Relaxed structures: P-6m2 MoP(10-10) on P-31m Ta2N(10-10)

5 cells of MoP(10-10) on 2 of Ta2N(10-10), with [2-423] along [1-213]; the film is strained by +3.6% and −2.3% in the plane and +0.0% along its normal. The learned potential PET-MAD placed the film on the substrate, for up to three pairs of terminations. DFT then relaxed up to 6 Å on each side of the interface, with the rest of the substrate held and the rest of the film rigid, and the same atoms of each slab alone.

The interface (25 Mo, 18 N, 25 P and 36 Ta atoms), relaxed in r2SCAN+rVV10:
104
Lattice="4.9232 5.2791 0 -4.9232 5.2791 0 0 0 40.32" pbc="T T F"
N 2.459 2.641 7.105
N 2.459 7.92 7.105
Ta -3.5 4.347 7.251
Ta 1.423 4.347 7.251
Ta -1.434 6.206 7.259
Ta 3.489 6.206 7.259
N 0 0.001 8.565
Ta 1.209 1.736 8.635
Ta -1.209 3.539 8.632
N 0 5.28 8.565
Ta 1.209 7.015 8.635
Ta -1.209 8.819 8.632
N -2.461 2.642 10.158
N 2.462 2.643 10.158
Ta -3.715 4.417 10.164
Ta 1.208 4.417 10.164
Ta -1.218 6.141 10.164
Ta 3.705 6.141 10.164
Ta 1.22 1.767 11.692
Ta -1.22 3.51 11.689
N -2.461 5.278 11.688
N 2.462 5.278 11.688
Ta 1.22 7.046 11.692
Ta -1.22 8.789 11.689
N 0 2.64 13.212
Ta -3.71 4.399 13.212
Ta 1.213 4.399 13.212
Ta -1.213 6.159 13.212
Ta 3.71 6.159 13.212
N 0 7.919 13.212
Ta 1.223 1.762 14.731
Ta -1.223 3.517 14.73
N -2.465 5.279 14.744
N 2.465 5.279 14.744
Ta 1.224 7.041 14.73
Ta -1.222 8.796 14.731
N -2.461 2.64 16.257
N 2.462 2.64 16.257
Ta -3.723 4.414 16.266
Ta 1.202 4.413 16.258
Ta -1.202 6.145 16.258
Ta 3.723 6.145 16.266
Ta 1.175 1.777 17.755
Ta -1.199 3.508 17.761
Ta 1.2 7.05 17.761
Ta -1.175 8.782 17.754
N 0 5.279 17.915
N 0 0 17.96
N -2.462 2.64 19.098
N 2.462 2.64 19.077
Ta 1.365 4.356 19.35
Ta -1.365 6.203 19.35
Ta -3.502 4.39 19.369
Ta 3.503 6.17 19.369
P 2.98 4.276 21.317
P 0 5.28 21.311
P -2.979 6.285 21.317
P -0.94 2.141 21.401
P 0.941 8.42 21.402
Mo 0 0.001 22.335
Mo 1.02 3.217 22.33
Mo -1.993 4.239 22.348
Mo 1.994 6.322 22.348
Mo -1.019 7.343 22.33
P 2.462 2.641 24.186
P -0.477 3.689 24.176
P -3.442 4.745 24.193
P 3.443 5.816 24.193
P 0.478 6.872 24.176
Mo 0.492 1.574 25.1
Mo -2.461 2.641 25.085
Mo 1.479 4.758 25.1
Mo -1.478 5.803 25.1
Mo -0.491 8.987 25.1
P -0.984 2.113 26.964
P 2.954 4.225 26.964
P 0.001 5.281 26.964
P -2.953 6.337 26.964
P 0.985 8.448 26.964
Mo 0 0.002 27.889
Mo 0.985 3.169 27.889
Mo -1.969 4.225 27.889
Mo 1.97 6.337 27.889
Mo -0.984 7.392 27.889
P 2.46 2.641 29.761
P -0.494 3.697 29.761
P -3.448 4.753 29.761
P 3.444 5.809 29.761
P 0.49 6.864 29.761
Mo 0.491 1.583 30.68
Mo 1.476 4.751 30.68
Mo -1.478 5.806 30.68
Mo 2.461 7.918 30.68
Mo -0.493 8.974 30.68
P -0.985 2.112 32.588
P 2.954 4.224 32.588
P 0 5.279 32.588
P -2.954 6.335 32.588
P 0.985 8.447 32.588
Mo 0.986 3.168 33.274
Mo -1.968 4.223 33.274
Mo -4.922 5.279 33.274
Mo 1.971 6.335 33.274
Mo -0.983 7.391 33.274

The strained slab of P-6m2 MoP(10-10) alone (25 Mo and 25 P atoms), relaxed in r2SCAN+rVV10:
50
Lattice="4.9232 5.2791 0 -4.9232 5.2791 0 0 0 25.6" pbc="T T F"
P -0.984 2.12 6.858
P 2.955 4.23 6.859
P 0.002 5.285 6.858
P -2.953 6.344 6.862
P 0.986 8.455 6.859
Mo 0.001 0.007 7.879
Mo 0.985 3.175 7.878
Mo -1.967 4.23 7.878
Mo 1.971 6.342 7.878
Mo -0.983 7.399 7.879
P 2.463 2.648 9.703
P -0.491 3.702 9.704
P -3.445 4.757 9.703
P 3.447 5.814 9.704
P 0.494 6.87 9.704
Mo 0.494 1.591 10.616
Mo -2.46 2.646 10.616
Mo 1.478 4.759 10.616
Mo -1.476 5.814 10.616
Mo -0.491 8.982 10.616
P -0.983 2.119 12.48
P 2.955 4.231 12.48
P 0.001 5.286 12.48
P -2.952 6.342 12.48
P 0.986 8.454 12.48
Mo 0.001 0.007 13.405
Mo 0.986 3.175 13.405
Mo -1.968 4.231 13.405
Mo 1.971 6.342 13.405
Mo -0.983 7.398 13.405
P 2.461 2.647 15.277
P -0.493 3.703 15.277
P -3.447 4.758 15.277
P 3.445 5.814 15.277
P 0.491 6.87 15.277
Mo 0.492 1.589 16.197
Mo -2.462 2.645 16.197
Mo 1.477 4.756 16.197
Mo -1.477 5.812 16.197
Mo -0.492 8.98 16.197
P -0.984 2.118 18.104
P 2.955 4.229 18.104
P 0.001 5.285 18.104
P -2.953 6.341 18.104
P 0.986 8.453 18.104
Mo 0.002 0.006 18.79
Mo 0.987 3.173 18.79
Mo -1.967 4.229 18.79
Mo 1.972 6.341 18.79
Mo -0.982 7.397 18.79
